Relaxed surfaces of Zn13Te14K2 (P-4m2)

Miller indices refer to the conventional cell with roughly a = 4.4 Å, c = 44.2 Å. A slab's termination, or an adsorbate's site, needn't be the most stable one. Unless it was free, the lattice is the bulk crystal's, which may come from another functional.

A (001) slab (2 K, 14 Te and 13 Zn atoms), relaxed in r2SCAN:
29
Lattice="4.3809 0 0 0 4.3809 0 0 0 57.2354" pbc="T T F"
K 0 2.19 7.866
Te 2.19 0 9.035
Zn 0 0 10.603
Te 0 2.19 12.098
Zn 2.19 2.19 13.596
Te 2.19 0 15.099
Zn 0 0 16.601
Te 0 2.19 18.103
Zn 2.19 2.19 19.605
Te 2.19 0 21.107
Zn 0 0 22.609
Te 0 2.19 24.111
Zn 2.19 2.19 25.613
Te 2.19 0 27.116
Zn 0 0 28.618
Te 0 2.19 30.12
Zn 2.19 2.19 31.622
Te 2.19 0 33.124
Zn 0 0 34.626
Te 0 2.19 36.128
Zn 2.19 2.19 37.63
Te 2.19 0 39.132
Zn 0 0 40.634
Te 0 2.19 42.136
Zn 2.19 2.19 43.64
Te 2.19 0 45.138
Zn 0 0 46.633
Te 0 2.19 48.201
K 2.19 0 49.37

A (100) slab (6 K, 42 Te and 39 Zn atoms), relaxed in r2SCAN with the first 29 atoms held:
87
Lattice="4.3809 0 0 0 44.1996 0 0 0 26.5123" pbc="T T F"
Zn 0 0 12.161
Te 2.19 1.506 12.161
Zn 0 6.023 12.161
Te 2.19 7.529 12.161
Zn 0 12.047 12.161
Te 2.19 13.553 12.161
Zn 0 18.061 12.161
Te 2.19 19.626 12.161
K 2.19 23.362 12.161
Zn 0 26.139 12.161
Te 2.19 27.638 12.161
Zn 0 32.153 12.161
Te 2.19 33.659 12.161
Zn 0 38.176 12.161
Te 2.19 39.682 12.161
Zn 2.19 3.012 14.351
Te 0 4.518 14.351
Zn 2.19 9.035 14.351
Te 0 10.541 14.351
Zn 2.19 15.06 14.351
Te 0 16.562 14.351
K 0 20.838 14.351
Te 0 24.574 14.351
Zn 2.19 29.14 14.351
Te 0 30.647 14.351
Zn 2.19 35.164 14.351
Te 0 36.67 14.351
Zn 2.19 41.188 14.351
Te 0 42.694 14.351
Te 2.19 19.514 7.201
K 2.19 23.741 7.303
Te 2.19 1.622 7.648
Te 2.19 7.644 7.648
Te 2.19 33.799 7.639
Te 2.19 39.802 7.646
Te 2.19 13.667 7.651
Te 2.19 27.722 7.65
Zn 0 18.265 7.89
Zn 0 32.611 8.339
Zn 0 0.431 8.359
Zn 0 6.453 8.359
Zn 0 12.48 8.361
Zn 0 38.612 8.357
Zn 0 26.595 8.495
K 0 20.794 9.759
Te 0 24.413 9.831
Zn 2.19 2.956 9.918
Zn 2.19 8.98 9.917
Zn 2.19 15.035 9.911
Te 0 16.584 9.926
Zn 2.19 35.115 9.93
Zn 2.19 41.133 9.921
Te 0 4.474 10.023
Te 0 10.497 10.023
Zn 2.19 29.108 9.966
Te 0 30.617 9.989
Te 0 36.632 10.019
Te 0 42.651 10.022
Te 2.19 1.462 16.488
Te 2.19 7.485 16.489
Te 2.19 13.51 16.491
Te 2.19 27.542 16.468
Te 2.19 33.606 16.477
Te 2.19 39.636 16.486
Zn 0 5.966 16.596
Zn 0 11.991 16.597
K 2.19 23.318 16.614
Zn 0 32.078 16.625
Zn 0 38.115 16.602
Zn 0 44.142 16.597
Zn 0 18.089 16.658
Te 2.19 19.665 16.809
Zn 0 25.983 16.808
Zn 2.19 29.514 18.12
Zn 2.19 35.58 18.143
Zn 2.19 3.44 18.153
Zn 2.19 9.463 18.154
Zn 2.19 15.464 18.183
Zn 2.19 41.614 18.151
Te 0 24.427 18.826
Te 0 4.632 18.864
Te 0 10.654 18.865
Te 0 16.635 18.899
Te 0 30.727 18.854
Te 0 36.774 18.86
Te 0 42.806 18.863
K 0 20.999 19.254

A (101) slab (6 K, 42 Te and 39 Zn atoms), relaxed in r2SCAN with the first 31 atoms held:
87
Lattice="4.3809 0 0 0 44.4162 0 0 0 28.4661" pbc="T T F"
K 2.19 22.816 11.967
Zn 2.19 2.349 12.14
Zn 0 25.579 12.241
Te 0 3.847 12.288
Te 2.19 27.071 12.389
Zn 2.19 8.343 12.734
Zn 0 31.564 12.834
Te 0 9.841 12.882
Te 2.19 33.062 12.983
Zn 2.19 14.338 13.328
Zn 0 37.558 13.428
Te 0 15.833 13.476
Te 2.19 39.056 13.577
K 0 20.088 13.898
Zn 0 43.552 14.022
Te 2.19 0.634 14.171
Te 0 23.806 14.266
Zn 0 5.13 14.616
Zn 2.19 28.35 14.717
Te 2.19 6.628 14.765
Te 0 29.849 14.865
Zn 0 11.124 15.211
Zn 2.19 34.345 15.311
Te 2.19 12.623 15.359
Te 0 35.843 15.459
Zn 0 17.109 15.804
Zn 2.19 40.339 15.905
Te 2.19 18.666 15.958
Te 0 41.837 16.054
K 2.19 22.384 16.327
Zn 2.19 1.917 16.499
Te 0 4.471 7.791
Te 2.19 27.588 7.942
Zn 2.19 3.258 8.345
Te 0 10.411 8.394
Te 2.19 33.608 8.495
Zn 0 26.31 8.602
Zn 2.19 9.166 8.976
Te 0 16.396 8.963
K 0 20.542 9.025
Te 2.19 39.573 9.047
Zn 0 32.348 9.097
Zn 2.19 15.142 9.557
Te 2.19 1.04 9.719
Zn 0 38.306 9.653
Te 0 24.134 9.92
Zn 0 5.543 10.24
Zn 2.19 28.718 10.289
Zn 0 44.178 10.25
Te 2.19 7.025 10.436
Te 0 30.229 10.567
Zn 0 11.511 10.803
Zn 2.19 34.707 10.878
Te 2.19 13.019 11.026
Te 0 36.212 11.148
Te 2.19 19.197 11.333
Zn 0 17.56 11.376
Zn 2.19 40.618 11.45
Te 0 42.151 11.74
Te 0 3.41 16.551
Zn 0 24.966 16.673
Te 2.19 26.574 16.678
Zn 2.19 7.856 17.162
Te 0 9.369 17.177
Zn 0 31.11 17.198
Te 2.19 32.606 17.311
Zn 2.19 13.862 17.745
Te 0 15.348 17.787
Zn 0 37.121 17.83
Te 2.19 38.612 17.889
Zn 0 5.184 18.432
Zn 2.19 28.506 18.374
Zn 0 43.349 18.376
Te 2.19 0.384 18.565
Te 0 23.312 18.693
K 0 19.695 18.863
Zn 0 11.18 19.039
Zn 2.19 34.44 19.15
Te 2.19 6.29 19.267
Te 0 29.503 19.359
Zn 2.19 40.546 19.665
Te 2.19 12.279 19.859
Te 0 35.541 19.958
Zn 0 16.665 20.075
K 2.19 25.339 20.069
Te 0 41.635 20.445
Te 2.19 17.672 20.964

A (102) slab (6 K, 42 Te and 39 Zn atoms), relaxed in r2SCAN with the first 32 atoms held:
87
Lattice="4.3809 0 0 0 45.0597 0 0 0 28.353" pbc="T T F"
K 2.19 21.212 11.931
Te 2.19 43.981 11.978
Zn 2.19 33.215 12.077
Te 0 34.693 12.37
Zn 2.19 12.643 12.465
Zn 0 23.936 12.471
Te 0 14.116 12.757
Te 2.19 25.407 12.762
Zn 0 3.353 12.857
Te 2.19 4.83 13.15
Zn 2.19 39.124 13.249
Te 0 40.601 13.541
K 0 18.31 13.589
Zn 0 29.835 13.64
Te 2.19 31.312 13.933
Zn 0 9.261 14.028
Te 2.19 10.739 14.321
Te 0 21.975 14.315
Zn 2.19 45.032 14.42
Te 0 1.45 14.713
Zn 0 35.744 14.812
Te 2.19 37.221 15.104
Zn 0 15.161 15.198
Zn 2.19 26.454 15.203
Te 2.19 16.696 15.502
Te 0 27.932 15.496
Zn 2.19 5.881 15.591
Te 0 7.358 15.884
Zn 0 41.652 15.983
K 2.19 20.36 16.228
Te 2.19 43.129 16.276
Zn 2.19 32.363 16.375
Te 0 35.739 7.948
Te 0 15.158 8.287
Te 2.19 26.33 8.328
Zn 2.19 34.477 8.39
Te 2.19 5.93 8.649
Zn 2.19 13.904 8.73
K 0 19.339 8.804
Zn 0 24.983 8.868
Zn 0 4.661 9.077
Te 0 41.597 9.115
Te 2.19 32.142 9.546
Zn 2.19 40.291 9.579
Te 2.19 11.58 9.901
Te 0 22.713 9.993
Zn 0 30.817 9.96
Te 0 2.356 10.264
Zn 0 10.266 10.315
Zn 0 36.571 10.488
Zn 2.19 1.054 10.66
Zn 2.19 27.154 10.793
Te 2.19 38.029 10.828
Zn 0 16.048 10.863
Te 2.19 17.664 10.908
Zn 2.19 6.626 11.227
Te 0 28.66 11.248
Te 0 8.102 11.605
Zn 0 42.439 11.622
Te 0 33.84 16.579
Zn 0 22.939 16.838
Zn 2.19 11.697 16.891
Te 0 13.194 16.942
Te 2.19 24.515 16.97
Zn 0 2.432 17.278
Te 2.19 3.938 17.335
Zn 2.19 38.242 17.618
Te 0 39.721 17.77
Zn 0 29.224 17.905
Te 2.19 30.624 18.3
Zn 0 8.539 18.428
K 0 17.484 18.594
Zn 0 35.443 18.618
Te 0 21.097 18.676
Te 2.19 9.955 18.752
Zn 2.19 26.373 18.8
Zn 2.19 44.338 18.782
Te 0 0.685 19.137
Zn 2.19 5.615 19.343
Zn 0 14.297 19.337
Te 2.19 36.454 19.548
Te 0 27.24 19.846
Zn 0 41.425 19.764
K 2.19 23.064 20.211
Te 0 6.602 20.257
Te 2.19 15.21 20.33
Te 2.19 42.416 20.655
